Relaxed point defects in Al10Ge2O19 (Cmc21)

Each is one defect in a periodic cell, named by the atoms that it adds and removes. Nearby atoms may have rearranged, and its site needn't be the most stable one. Unless it was free, the lattice is the bulk crystal's, which may come from another functional.

One O vacancy (Al40Ge8O75, charge +2), loosely relaxed in r2SCAN:
123
Lattice="5.8657 0 7.7546 -5.8657 0 7.7546 2.9329 -15.2529 0" pbc="T T T"
O 0.017 -0.791 0.839
O 2.97 -12.986 1.014
Al 1.445 -9.619 1.531
O 0.042 -2.994 1.966
O 2.948 -10.602 2.053
Al 2.969 -12.245 2.693
Al 2.924 -4.441 2.771
Ge 2.924 -7.5 2.991
O -1.428 -1.038 2.995
O 1.433 -8.469 3.09
O 1.491 -1.026 3.071
O 4.423 -12.52 3.58
O 1.523 -12.443 3.595
Ge -0.001 -3.619 3.588
O -1.47 -4.622 3.722
O 1.454 -4.644 3.774
Al -0.003 -0.705 3.889
Al -0.02 -8.442 4.082
Al 2.744 -0.88 4.243
O 0.032 -14.353 4.518
O 5.938 -14.515 4.622
O 2.909 -6.662 4.565
O 2.959 -14.445 4.662
O -0.05 -2.292 4.846
O -0.037 -6.862 4.909
O 2.978 -2.281 5.11
Al 1.461 -13.381 5.221
Al 4.46 -13.413 5.227
O -3.436 -1.651 5.192
Al 1.46 -5.69 5.392
Al 4.36 -5.72 5.4
Al -1.522 -5.627 5.353
O 5.911 -9.278 5.704
O -0.053 -9.236 5.715
O 0.02 -12.262 5.822
O 5.903 -12.32 5.799
O 2.96 -12.289 5.918
O -0.016 -4.674 5.918
O -2.979 -4.622 5.976
O 2.91 -4.847 6.241
Al -3.048 -2.881 6.398
Al -0.004 -3.027 6.496
Al 2.902 -3.092 6.621
Al 5.889 -10.853 6.656
Al -0.001 -10.803 6.677
O 1.461 -14.329 6.843
Ge 5.891 -7.794 6.836
O -1.412 -14.353 6.877
O 4.432 -14.351 6.859
O 7.341 -14.32 6.904
Ge -0.056 -7.764 6.853
O 4.366 -6.861 6.926
O 1.455 -6.819 6.938
O -1.54 -6.743 6.941
O -1.52 -2.666 7.233
Ge -2.92 -11.65 7.542
Ge 2.942 -11.609 7.532
O 4.379 -2.798 7.505
O -4.436 -2.74 7.455
O 1.395 -2.724 7.453
O 1.492 -10.553 7.628
O 4.407 -10.579 7.631
Al 2.937 -14.523 7.737
O -1.479 -10.592 7.66
O 7.356 -10.616 7.657
Al -2.903 -14.533 7.77
Al 0.038 -14.381 7.879
Al 5.878 -14.388 7.879
Al 2.916 -6.816 7.92
Al -2.95 -6.865 7.986
O -0.035 -8.581 8.442
O 5.898 -8.587 8.437
O -0.076 -0.769 8.598
O 2.922 -0.751 8.571
O 2.952 -12.971 8.73
O -2.879 -0.732 8.655
O -2.936 -8.403 8.821
O 2.931 -8.366 8.805
O 0.039 -13.046 8.94
Al -1.51 -1.897 8.859
O 5.871 -13.105 9.003
Al -4.357 -1.803 9.112
Al 1.458 -1.754 9.117
Al 4.354 -1.818 9.069
Al -1.439 -9.609 9.289
Al 1.446 -9.584 9.262
Al 4.437 -9.594 9.261
O 2.911 -5.988 9.547
O -2.949 -6.015 9.592
O 2.879 -2.956 9.684
O -2.86 -2.949 9.679
O 2.934 -10.601 9.762
O -0.145 -2.866 9.783
O 0.019 -10.458 10.082
O 5.864 -10.469 10.058
Al 2.95 -12.253 10.412
Al 0.042 -12.245 10.436
Al 5.88 -12.242 10.465
Al 2.891 -4.443 10.498
Ge 2.93 -7.476 10.686
O -1.448 -8.467 10.843
O 1.443 -8.451 10.811
O 4.42 -8.449 10.812
O 1.438 -0.96 10.776
O 1.527 -12.564 11.332
O 4.371 -12.459 11.352
Ge -0.082 -3.597 11.366
O -1.484 -4.681 11.54
O 1.378 -4.619 11.472
Al 2.987 -0.646 11.533
Al 0.011 -8.48 11.826
O 2.915 -6.613 12.262
Al 0.782 -0.878 12.401
O 3.002 -14.57 12.529
O 0.002 -6.902 12.665
O -0.122 -2.376 12.714
Al 1.5 -13.486 12.983
Al 4.464 -13.368 12.985
Al 1.468 -5.664 13.102
O 2.963 -12.317 13.675
O -0.024 -4.749 13.731
Al -0.047 -3.155 14.414
O 1.519 -6.785 14.682

One Al vacancy (Al39Ge8O76, charge -3), loosely relaxed in r2SCAN:
123
Lattice="5.8657 0 7.7546 -5.8657 0 7.7546 2.9329 -15.2529 0" pbc="T T T"
O 0.001 -0.828 0.787
O 2.934 -13.079 1.008
Al 1.473 -9.592 1.555
O 2.936 -10.778 1.94
O 0.001 -2.938 2.079
Al 2.936 -12.365 2.68
Ge 2.932 -7.478 2.794
O -1.483 -0.919 3
O 1.477 -0.934 3.021
O 1.454 -8.561 3.146
O 1.49 -12.492 3.597
O 4.386 -12.519 3.59
O -1.443 -4.649 3.734
Ge 0.008 -3.62 3.705
O 1.502 -4.561 3.809
Al -0.007 -0.716 3.89
Al 2.933 -0.837 4.014
Al 0.023 -8.357 4.108
O 2.932 -6.697 4.528
O 5.872 -14.455 4.646
O -0.008 -14.403 4.613
O 2.929 -14.443 4.682
O 0.034 -6.747 4.726
O -0.02 -2.241 4.91
Al 1.426 -13.414 5.229
Al 4.444 -13.435 5.229
O 2.926 -2.084 5.182
O -2.928 -1.979 5.191
Al 1.499 -5.714 5.317
Al 4.366 -5.713 5.318
Al -1.495 -5.689 5.414
O -0.003 -9.182 5.736
O 5.866 -9.189 5.734
O 5.859 -12.252 5.803
O 0.006 -12.238 5.809
O 2.935 -12.277 5.906
O 0.018 -4.625 5.866
O -2.934 -4.684 5.988
O 2.93 -4.831 6.197
Al -2.933 -3.006 6.544
Al -0.007 -10.758 6.644
Al 5.874 -10.769 6.638
Al 2.928 -3.057 6.573
Al -0.005 -3.024 6.574
O -1.442 -14.314 6.872
O 1.458 -14.28 6.886
O 4.407 -14.284 6.895
O 7.307 -14.317 6.881
O -1.481 -6.769 6.859
O 1.48 -6.845 6.917
O 4.384 -6.846 6.917
Ge -0.091 -7.729 6.962
Ge 5.953 -7.734 6.96
Ge 2.932 -11.626 7.529
O -4.416 -2.783 7.474
O -1.448 -2.773 7.474
O 1.44 -2.799 7.486
O 4.416 -2.81 7.486
Ge -2.931 -11.627 7.634
O -1.463 -10.596 7.648
O 1.485 -10.579 7.634
O 4.385 -10.587 7.635
O 7.326 -10.603 7.647
Al -2.93 -14.579 7.722
Al 2.93 -14.54 7.766
Al 5.864 -14.461 7.875
Al 0.001 -14.446 7.865
Al 2.932 -6.812 7.904
O 0.013 -8.612 8.5
O 5.852 -8.614 8.501
O -2.931 -0.8 8.514
O 2.929 -0.828 8.5
O -0.002 -0.799 8.564
O 2.933 -12.968 8.761
O 2.934 -8.37 8.825
O 0.012 -13.182 9.009
O 5.854 -13.219 9.042
O -2.935 -8.509 8.956
Al -4.355 -1.841 9.115
Al -1.509 -1.837 9.119
Al 1.497 -1.839 9.119
Al 4.365 -1.844 9.113
Al -1.474 -9.587 9.309
Al 1.416 -9.605 9.29
Al 4.451 -9.61 9.29
O 2.931 -6.005 9.543
O -2.932 -5.966 9.669
O 2.931 -2.978 9.709
O -2.933 -2.948 9.71
O 2.93 -10.602 9.778
O -0.002 -2.934 9.832
O 5.865 -10.552 10
O 0.001 -10.543 10.005
Al 0.001 -12.274 10.434
Al 5.864 -12.281 10.449
Al 2.929 -12.236 10.441
Al -2.932 -4.466 10.496
Al 2.931 -4.46 10.546
Ge 2.934 -7.508 10.697
O -1.477 -0.937 10.782
O 1.479 -0.923 10.763
O -1.455 -8.556 10.899
O 1.44 -8.51 10.853
O 4.425 -8.514 10.855
O 1.491 -12.479 11.35
O 4.363 -12.454 11.358
O 1.442 -4.645 11.491
Ge -0.008 -3.612 11.462
O -1.5 -4.558 11.564
Al 2.932 -0.78 11.746
Al 0.005 -0.703 11.652
Al -0.023 -8.358 11.861
O 2.932 -6.639 12.234
O 2.935 -14.43 12.445
O -0.036 -6.749 12.481
O 0.018 -2.235 12.67
Al 1.432 -13.42 12.997
Al 4.428 -13.399 12.997
Al 1.491 -5.689 13.171
O -0.021 -4.625 13.622
O 2.931 -12.29 13.738
Al 0.001 -3.024 14.333
O 1.478 -6.775 14.612

One interstitial O atom (Al40Ge8O77, charge -2), loosely relaxed in r2SCAN:
125
Lattice="5.8657 0 7.7546 -5.8657 0 7.7546 2.9329 -15.2529 0" pbc="T T T"
O -0.015 -0.787 0.825
O 2.911 -12.948 0.994
Al 1.404 -9.587 1.51
O 2.91 -10.57 2.04
O -0.013 -2.987 1.988
Al 2.91 -12.219 2.677
Al 2.931 -4.426 2.796
Ge 2.897 -7.495 2.904
O 1.398 -8.449 3.039
O -1.475 -1.019 3.038
O 1.457 -0.997 3.026
O 1.467 -12.49 3.573
O 4.351 -12.483 3.581
Ge -0.005 -3.563 3.633
O 1.453 -4.58 3.783
O -1.498 -4.484 3.9
Al -0.008 -0.722 3.915
Al 2.927 -0.846 3.99
Al -0.024 -8.371 4.161
O 2.942 -6.588 4.439
O -0.007 -14.481 4.626
O 5.848 -14.465 4.621
O -0.067 -6.691 4.624
O 2.916 -14.448 4.682
O 0.016 -2.286 4.924
O -2.97 -2.132 5.142
O 2.958 -2.144 5.1
Al 1.402 -13.427 5.226
Al 4.416 -13.432 5.218
Al 1.434 -5.756 5.306
Al -1.448 -5.691 5.369
Al 4.34 -5.665 5.394
O -0.056 -9.43 5.464
O 5.814 -9.24 5.709
O -0.016 -12.316 5.844
O 5.852 -12.269 5.795
O 2.909 -12.282 5.902
O 0.029 -4.73 6.03
O -2.949 -4.825 6.226
O 2.882 -4.81 6.175
Al -0.021 -10.735 6.537
Al 2.919 -3.033 6.543
O 1.586 -7.106 6.602
Al 0.006 -3.066 6.587
Al -2.941 -3.035 6.572
Al 5.84 -10.809 6.664
Ge 5.772 -7.746 6.848
O -1.479 -14.303 6.888
O 1.449 -14.306 6.887
O 4.398 -14.3 6.876
O 7.311 -14.297 6.876
O 4.282 -6.775 6.961
O -1.44 -6.732 7.029
O 4.412 -2.767 7.439
O 1.45 -2.723 7.445
Ge -2.925 -11.622 7.499
Ge 2.876 -11.608 7.516
O -4.438 -2.769 7.458
O -1.448 -2.766 7.458
O 4.341 -10.572 7.62
O 7.351 -10.57 7.609
O -1.473 -10.601 7.653
O 1.425 -10.584 7.655
Ge 0.174 -7.077 7.703
Al -2.951 -14.529 7.767
Al 2.924 -14.526 7.762
Al -0.014 -14.417 7.86
Al 5.854 -14.433 7.855
Al -2.964 -6.758 7.916
Al 2.741 -6.642 8.013
O 5.834 -8.591 8.418
O -0.033 -8.621 8.534
O -2.947 -0.789 8.509
O 2.937 -0.788 8.522
O -0.004 -0.78 8.577
O 2.919 -12.954 8.746
O -2.945 -8.335 8.799
O 2.879 -8.312 8.842
O 1.088 -6.052 8.789
O -0.019 -13.168 9.021
O 5.854 -13.159 8.982
Al -4.371 -1.817 9.089
Al -1.51 -1.81 9.09
Al 1.503 -1.821 9.091
Al 4.353 -1.831 9.091
Al -1.446 -9.609 9.269
Al 1.426 -9.575 9.29
Al 4.407 -9.577 9.274
O -2.964 -5.965 9.549
O 3.384 -5.983 9.675
O -2.935 -2.978 9.666
O 2.925 -2.995 9.658
O 2.914 -10.587 9.778
O -0.002 -2.959 9.757
O 5.85 -10.532 9.931
O -0.011 -10.492 10.082
Al -0.014 -12.262 10.445
Al 5.85 -12.256 10.413
Al 2.925 -12.23 10.427
Al 2.973 -4.453 10.534
Ge 2.987 -7.474 10.693
O -1.467 -8.471 10.835
O 4.426 -8.519 10.826
O -1.483 -0.965 10.761
O 1.475 -0.984 10.767
O 1.47 -8.473 10.889
O 1.485 -12.496 11.334
O 4.368 -12.5 11.324
Ge 0.023 -3.623 11.366
O 1.477 -4.656 11.529
O -1.444 -4.635 11.524
Al -0.004 -0.727 11.633
Al -0.009 -8.434 11.826
Al 2.924 -0.86 11.761
O 2.935 -6.652 12.314
O 2.926 -14.466 12.436
O 0.002 -2.303 12.621
O -0.041 -6.872 12.676
Al 1.423 -13.443 12.966
Al 4.437 -13.438 12.975
Al 1.487 -5.681 13.134
O 2.922 -12.289 13.641
O -0.008 -4.684 13.686
Al -0.007 -3.031 14.298
O 1.455 -6.829 14.68

One interstitial Al atom (Al41Ge8O76, charge +3), loosely relaxed in r2SCAN:
125
Lattice="5.8657 0 7.7546 -5.8657 0 7.7546 2.9329 -15.2529 0" pbc="T T T"
O 0.037 -0.762 0.89
O 2.943 -12.975 0.981
Al 1.429 -9.584 1.5
O 2.923 -10.589 2.008
O 0.058 -2.903 2.141
Al 2.892 -12.221 2.661
Al 2.924 -4.449 2.78
Ge 2.932 -7.481 2.979
O -1.487 -0.929 3.017
O 1.436 -8.449 3.061
O 1.611 -0.87 3.113
O 4.364 -12.489 3.541
O 1.452 -12.473 3.562
Ge 0.008 -3.638 3.742
O 1.481 -4.657 3.806
O -1.465 -4.641 3.752
Al -0.019 -0.696 3.877
Al -0.03 -8.412 4.034
Al 2.922 -1.063 4.421
O 5.856 -14.502 4.453
O 2.934 -14.418 4.634
O 2.93 -6.654 4.568
O -0.014 -14.465 4.654
O -0.03 -6.852 4.894
O 0.058 -2.218 4.899
O -2.941 -2.152 5.069
Al 1.416 -13.418 5.178
Al 4.373 -13.379 5.218
O 2.92 -2.435 5.31
Al -1.52 -5.668 5.353
Al 1.47 -5.696 5.399
Al 4.379 -5.691 5.406
O 5.855 -12.303 5.742
O -0.054 -9.239 5.654
O 5.89 -9.246 5.672
O -0.015 -12.314 5.855
O 2.931 -12.278 5.889
O -0.018 -4.608 5.86
O -2.946 -4.78 6.15
O 2.922 -4.935 6.387
Al -2.944 -3.031 6.507
Al -0.022 -10.785 6.593
Al 5.862 -10.828 6.618
Al -0.012 -2.982 6.566
O 4.415 -14.35 6.82
O 7.29 -14.352 6.818
Ge -0.049 -7.777 6.811
Ge 5.888 -7.795 6.843
Al 2.92 -3.191 6.843
O -1.507 -14.303 6.86
O 1.479 -14.302 6.861
O -1.522 -6.775 6.918
O 1.441 -6.824 6.918
O 4.407 -6.826 6.926
O -4.404 -2.7 7.44
O -1.483 -2.701 7.441
Ge -2.952 -11.623 7.509
Ge 2.927 -11.591 7.501
O -1.481 -10.615 7.621
O 1.454 -10.577 7.594
O 4.386 -10.564 7.596
O 7.326 -10.596 7.62
O 1.374 -2.795 7.567
O 4.465 -2.795 7.568
Al -0.015 -14.411 7.693
Al -2.981 -14.543 7.752
Al 2.953 -14.527 7.754
Al 5.853 -14.411 7.853
Al -2.946 -6.813 7.95
Al 2.921 -6.705 7.878
O -0.041 -8.589 8.396
O 5.881 -8.59 8.429
O 2.922 -0.776 8.505
O -0.061 -0.75 8.647
O 2.893 -12.948 8.724
O -2.947 -0.66 8.699
O -2.941 -8.38 8.781
O 2.914 -8.31 8.76
O 5.849 -13.075 8.914
Al -4.414 -1.913 9.099
Al -1.475 -1.909 9.099
Al 1.491 -1.782 9.141
Al 4.35 -1.786 9.142
Al -1.468 -9.566 9.223
Al 4.419 -9.551 9.23
Al 1.437 -9.53 9.197
O -0.01 -13.48 9.277
O 2.911 -5.944 9.542
O -2.935 -6.003 9.584
O 2.917 -10.56 9.725
O -2.944 -2.954 9.695
O 2.92 -2.945 9.676
O -0.006 -10.479 9.938
O -0.08 -2.896 9.895
O 5.847 -10.453 10.025
Al -0.014 -14.929 10.294
Al 2.947 -12.189 10.403
Al 5.849 -12.219 10.382
Al -0.01 -12.122 10.475
Al 2.919 -4.408 10.531
Ge 2.909 -7.449 10.646
O -1.442 -8.466 10.814
O 1.415 -8.441 10.774
O 4.405 -8.426 10.775
O 1.465 -0.929 10.771
O -1.636 -0.869 10.865
O 1.485 -12.48 11.293
O 4.378 -12.465 11.312
O 1.442 -4.633 11.512
Ge -0.03 -3.631 11.497
O -1.502 -4.648 11.566
Al -0.005 -0.694 11.626
Al 0.004 -8.387 11.817
Al 2.922 -0.825 11.751
O 2.913 -6.641 12.255
O 2.906 -14.421 12.389
O 0.005 -6.833 12.648
O -0.083 -2.212 12.654
Al 4.419 -13.418 12.927
Al 1.469 -13.381 12.968
Al 1.488 -5.665 13.115
O 2.91 -12.282 13.641
O -0.006 -4.601 13.622
Al -0.012 -2.975 14.322
O 1.489 -6.779 14.681

One interstitial Ge atom (Al40Ge9O76, charge +4), loosely relaxed in r2SCAN:
125
Lattice="5.8657 0 7.7546 -5.8657 0 7.7546 2.9329 -15.2529 0" pbc="T T T"
O 0.044 -0.771 0.903
O 2.949 -12.994 0.992
Al 1.425 -9.576 1.491
O 2.923 -10.604 1.981
O 0.057 -2.895 2.169
Al 2.882 -12.223 2.667
Al 2.924 -4.452 2.764
Ge 2.927 -7.476 2.97
O -1.492 -0.91 3.012
O 1.438 -8.453 3.051
O 1.621 -0.871 3.129
O 4.362 -12.493 3.547
O 1.447 -12.446 3.589
O -1.469 -4.647 3.743
O 1.49 -4.656 3.798
Ge 0.007 -3.656 3.765
Al -0.043 -0.692 3.893
Al -0.03 -8.423 4.022
O 5.856 -14.508 4.447
Al 2.925 -1.088 4.479
O 2.945 -14.403 4.62
O 2.929 -6.656 4.56
O -0.014 -14.456 4.662
O -0.03 -6.861 4.886
O 0.072 -2.206 4.899
O -2.942 -2.135 5.069
Al 1.425 -13.415 5.184
Al 4.344 -13.342 5.248
Al -1.524 -5.682 5.339
O 2.918 -2.462 5.346
Al 1.476 -5.708 5.388
Al 4.373 -5.698 5.395
O -0.057 -9.253 5.641
O 5.855 -12.297 5.73
O 5.892 -9.241 5.656
O -0.016 -4.599 5.825
O -0.015 -12.367 5.949
O 2.921 -12.281 5.921
O -2.946 -4.783 6.137
O 2.922 -4.948 6.395
Al -2.943 -3.043 6.486
Al -0.023 -10.785 6.597
Al 5.862 -10.812 6.607
Al -0.005 -2.984 6.56
O 1.507 -14.35 6.844
O 4.425 -14.357 6.813
O 7.281 -14.358 6.813
O -1.534 -14.349 6.844
Ge -0.051 -7.78 6.793
Ge 5.891 -7.793 6.833
O -1.521 -6.774 6.907
O 1.438 -6.829 6.906
O 4.412 -6.825 6.916
Al 2.92 -3.22 6.883
O -4.401 -2.7 7.427
O -1.485 -2.703 7.428
Ge -2.95 -11.613 7.543
Ge 2.923 -11.58 7.538
Al -0.013 -14.38 7.608
O -1.475 -10.616 7.628
O 1.446 -10.576 7.596
O 4.392 -10.569 7.591
O 7.319 -10.602 7.617
O 1.365 -2.81 7.584
O 4.474 -2.808 7.584
Al -2.995 -14.554 7.76
Al 2.968 -14.54 7.762
Al 5.853 -14.416 7.866
Al -2.946 -6.816 7.937
Al 2.921 -6.709 7.863
O -0.043 -8.584 8.383
O 5.882 -8.591 8.417
O 2.922 -0.787 8.498
O 2.886 -12.969 8.734
O 2.917 -8.316 8.745
O -0.067 -0.76 8.66
O -2.946 -0.618 8.702
O -2.945 -8.383 8.768
O 5.848 -13.094 8.941
Al -4.442 -1.957 9.082
Al -1.445 -1.953 9.08
Al -1.47 -9.546 9.211
Al 1.437 -9.51 9.181
Al 4.422 -9.544 9.217
Al 1.495 -1.791 9.15
Al 4.346 -1.794 9.152
O -0.012 -13.432 9.27
O 2.913 -5.949 9.53
O -2.937 -6.001 9.569
O 2.916 -10.579 9.694
O -2.943 -2.936 9.687
O 2.921 -2.946 9.68
O -0.006 -10.448 9.947
O -0.079 -2.888 9.925
O 5.846 -10.45 10.019
Ge -0.013 -14.898 10.305
Al 2.957 -12.193 10.407
Al 5.849 -12.206 10.392
Al -0.01 -12.051 10.536
Al 2.919 -4.42 10.52
Ge 2.913 -7.448 10.637
O -1.447 -8.46 10.802
O 1.419 -8.438 10.762
O 4.402 -8.433 10.765
O 1.473 -0.91 10.766
O -1.644 -0.87 10.881
O 1.486 -12.485 11.297
O 4.383 -12.439 11.34
O 1.447 -4.634 11.504
Ge -0.03 -3.646 11.524
O -1.514 -4.643 11.559
Al 0.021 -0.688 11.64
Al 2.923 -0.813 11.75
Al 0.004 -8.376 11.802
O 2.913 -6.646 12.246
O 2.896 -14.405 12.375
O 0.004 -6.824 12.633
O -0.099 -2.194 12.655
Al 4.413 -13.416 12.934
Al 1.498 -13.344 12.997
Al 1.492 -5.673 13.1
O -0.007 -4.583 13.586
O 2.919 -12.284 13.672
Al -0.019 -2.97 14.317
O 1.487 -6.773 14.67

One interstitial Ge atom (Al40Ge9O76, charge +2), loosely relaxed in r2SCAN:
125
Lattice="5.8657 0 7.7546 -5.8657 0 7.7546 2.9329 -15.2529 0" pbc="T T T"
O 2.906 -12.925 0.94
O 0.007 -0.794 0.855
Al 1.442 -9.562 1.489
O 2.936 -10.544 2.023
O 0 -3.008 2.048
Al 2.91 -12.18 2.639
Al 2.93 -4.433 2.808
Ge 2.931 -7.457 2.97
O -1.468 -0.995 3.048
O 1.439 -8.434 3.053
O 1.48 -1.173 3.178
O 1.487 -12.49 3.55
O 4.406 -12.401 3.537
Ge -0.004 -3.623 3.687
O -1.458 -4.655 3.795
O 1.464 -4.637 3.828
Al -0.007 -8.422 4.048
Al -0.059 -0.791 4.014
Al 2.976 -1.029 4.167
O 5.768 -14.493 4.402
O 0.006 -14.486 4.644
O 2.959 -14.446 4.646
O 2.931 -6.637 4.558
O -0.01 -6.869 4.918
O -0.036 -2.326 4.965
O -2.944 -2.17 5.089
Al 1.429 -13.431 5.175
Al 4.4 -13.394 5.243
O 2.963 -2.278 5.26
Al -1.505 -5.669 5.398
Al 1.481 -5.671 5.423
Al 4.378 -5.668 5.413
O 5.87 -12.306 5.748
O -0.016 -9.253 5.664
O 5.876 -9.257 5.666
O 0.011 -12.306 5.826
O 2.946 -12.279 5.876
O -0.019 -4.692 5.982
O -2.939 -4.796 6.21
O 2.928 -4.871 6.323
Al -2.943 -3.025 6.543
Al 0.002 -10.799 6.61
Al 5.871 -10.83 6.62
Al -0.034 -3.054 6.636
Al 2.924 -3.106 6.734
O 4.42 -14.33 6.843
O 7.3 -14.346 6.799
Ge -0.02 -7.774 6.809
Ge 5.876 -7.791 6.827
O -1.476 -14.276 6.876
O 1.497 -14.314 6.854
O -1.514 -6.81 6.928
O 1.481 -6.832 6.926
O 4.388 -6.827 6.928
O -4.419 -2.729 7.446
Ge -2.939 -11.604 7.457
Ge 2.94 -11.61 7.499
O 1.403 -2.78 7.535
O 4.445 -2.788 7.537
O -1.495 -2.67 7.48
O -1.467 -10.598 7.623
O 1.474 -10.587 7.614
O 4.395 -10.576 7.603
O 7.347 -10.564 7.6
Al -2.969 -14.551 7.733
Al 0.026 -14.396 7.746
Al 2.961 -14.538 7.77
Al 5.87 -14.423 7.848
Al -2.944 -6.779 7.947
Al 2.935 -6.742 7.915
O -0.01 -8.579 8.397
O 5.875 -8.588 8.42
O 2.93 -0.775 8.53
O -0.034 -0.762 8.633
O 2.926 -12.952 8.727
O -3.041 -0.641 8.718
O -2.934 -8.351 8.783
O 2.938 -8.334 8.772
O 5.878 -13.074 8.901
O 0.05 -13.229 9.121
Al -4.42 -1.949 9.104
Al 1.489 -1.804 9.13
Al 4.344 -1.816 9.134
Al 4.432 -9.56 9.238
Al -1.454 -9.535 9.225
Al 1.464 -9.519 9.21
Al -1.504 -1.825 9.158
O -2.943 -5.979 9.587
O 2.935 -5.963 9.57
O 2.937 -10.565 9.744
O -2.949 -2.985 9.667
O 2.92 -2.966 9.691
O -0.031 -2.968 9.804
O 5.871 -10.456 10.024
O 0.014 -10.397 9.991
Ge -1.164 -14.508 10.154
Al 2.972 -12.206 10.404
Al 5.877 -12.231 10.374
Al 0.067 -12.063 10.452
Al 2.927 -4.416 10.56
Ge 2.936 -7.446 10.695
O -1.435 -8.426 10.803
O 1.439 -8.422 10.789
O 4.423 -8.436 10.797
O -1.511 -1.028 10.847
O 1.47 -0.961 10.774
O 4.408 -12.487 11.302
O 1.519 -12.44 11.316
Ge -0.007 -3.606 11.431
O 1.445 -4.648 11.54
O -1.472 -4.637 11.567
Al 0.006 -0.722 11.646
Al 0.008 -8.401 11.809
Al 2.919 -0.859 11.752
O 2.927 -6.645 12.297
O 2.923 -14.434 12.392
O 0.004 -6.857 12.668
O 0.002 -2.269 12.664
Al 1.462 -13.407 12.927
Al 4.439 -13.434 12.929
Al 1.484 -5.66 13.148
O 2.93 -12.273 13.601
O -0.004 -4.66 13.692
Al -0.016 -3.015 14.325
O 1.489 -6.8 14.688

One interstitial Ge atom (Al40Ge9O76, charge +3, atomic moments summing to 0.8 μB), loosely relaxed in r2SCAN:
125
Lattice="5.8657 0 7.7546 -5.8657 0 7.7546 2.9329 -15.2529 0" pbc="T T T"
O 0.036 -0.768 0.909
O 2.955 -12.982 0.989
Al 1.431 -9.585 1.506
O 2.932 -10.593 2.015
O 0.05 -2.921 2.138
Al 2.907 -12.23 2.669
Al 2.924 -4.436 2.779
Ge 2.926 -7.469 2.98
O -1.486 -0.939 3.024
O 1.438 -8.447 3.062
O 1.607 -0.924 3.116
O 4.402 -12.532 3.513
O 1.461 -12.446 3.581
Ge 0.007 -3.642 3.746
O 1.481 -4.66 3.806
O -1.466 -4.645 3.759
Al -0.021 -0.701 3.886
Al -0.029 -8.434 4.034
Al 2.922 -1.101 4.403
O -0.015 -14.452 4.63
O 2.955 -14.41 4.608
O 2.927 -6.652 4.572
O 5.855 -14.585 4.666
O -0.031 -6.87 4.9
O 0.052 -2.223 4.905
O -2.941 -2.141 5.08
Al 1.438 -13.426 5.165
Al 4.39 -13.397 5.245
O 2.92 -2.489 5.279
Al -1.521 -5.673 5.358
Al 1.472 -5.703 5.402
Al 4.379 -5.697 5.407
O 5.855 -12.297 5.747
O -0.054 -9.264 5.653
O 5.893 -9.248 5.672
O -0.015 -12.366 5.915
O 2.936 -12.28 5.892
O -0.017 -4.615 5.861
O -2.947 -4.779 6.157
O 2.923 -4.951 6.406
Al -2.944 -3.03 6.51
Al -0.022 -10.807 6.614
Al 5.863 -10.825 6.624
Al -0.012 -2.987 6.569
O -1.545 -14.368 6.804
O 1.517 -14.368 6.803
Ge -0.051 -7.786 6.799
Ge 5.891 -7.8 6.843
Al 2.92 -3.199 6.833
O 4.407 -14.328 6.863
O 7.299 -14.326 6.864
O -1.524 -6.779 6.917
O 1.439 -6.833 6.915
O 4.411 -6.831 6.926
O -4.405 -2.693 7.444
O -1.483 -2.696 7.445
Ge -2.951 -11.63 7.517
Ge 2.926 -11.597 7.51
Al -0.014 -14.334 7.565
O -1.487 -10.609 7.626
O 1.458 -10.572 7.598
O 4.387 -10.571 7.606
O 7.326 -10.604 7.632
O 1.378 -2.793 7.564
O 4.461 -2.792 7.565
Al -2.974 -14.55 7.77
Al 2.947 -14.535 7.771
Al 5.852 -14.405 7.88
Al -2.946 -6.81 7.949
Al 2.921 -6.7 7.872
O -0.043 -8.583 8.391
O 5.882 -8.595 8.43
O 2.921 -0.777 8.516
O 2.884 -12.956 8.731
O -0.061 -0.756 8.665
O -2.946 -0.592 8.662
O -2.946 -8.377 8.781
O 2.918 -8.307 8.759
O -0.01 -13.203 8.969
O 5.849 -13.08 8.953
Al -4.427 -1.916 9.105
Al -1.461 -1.912 9.103
Al 1.494 -1.788 9.145
Al 4.346 -1.792 9.147
Al 4.417 -9.552 9.234
Al -1.471 -9.549 9.224
Al 1.44 -9.513 9.196
O 2.916 -5.942 9.541
O -2.94 -5.993 9.581
O 2.909 -10.566 9.729
O -2.944 -2.941 9.678
O 2.921 -2.95 9.68
O -0.073 -2.914 9.893
O -0.006 -10.421 9.974
O 5.847 -10.443 10.043
Ge -0.015 -14.775 10.246
Al 2.933 -12.198 10.409
Al 5.849 -12.206 10.406
Al -0.01 -12.089 10.403
Al 2.92 -4.412 10.535
Ge 2.915 -7.442 10.649
O -1.447 -8.446 10.811
O 1.419 -8.424 10.771
O 4.404 -8.427 10.777
O 1.464 -0.939 10.779
O -1.633 -0.921 10.868
O 1.447 -12.522 11.264
O 4.369 -12.438 11.331
O 1.445 -4.635 11.517
Ge -0.029 -3.635 11.501
O -1.503 -4.651 11.564
Al -0.004 -0.699 11.634
Al 0.004 -8.395 11.81
Al 2.921 -0.824 11.751
O 2.916 -6.639 12.26
O 2.885 -14.413 12.364
O 0.005 -6.838 12.647
O -0.076 -2.215 12.659
Al 4.397 -13.426 12.915
Al 1.452 -13.398 12.995
Al 1.488 -5.669 13.117
O 2.905 -12.284 13.643
O -0.007 -4.602 13.621
Al -0.013 -2.976 14.325
O 1.488 -6.779 14.683
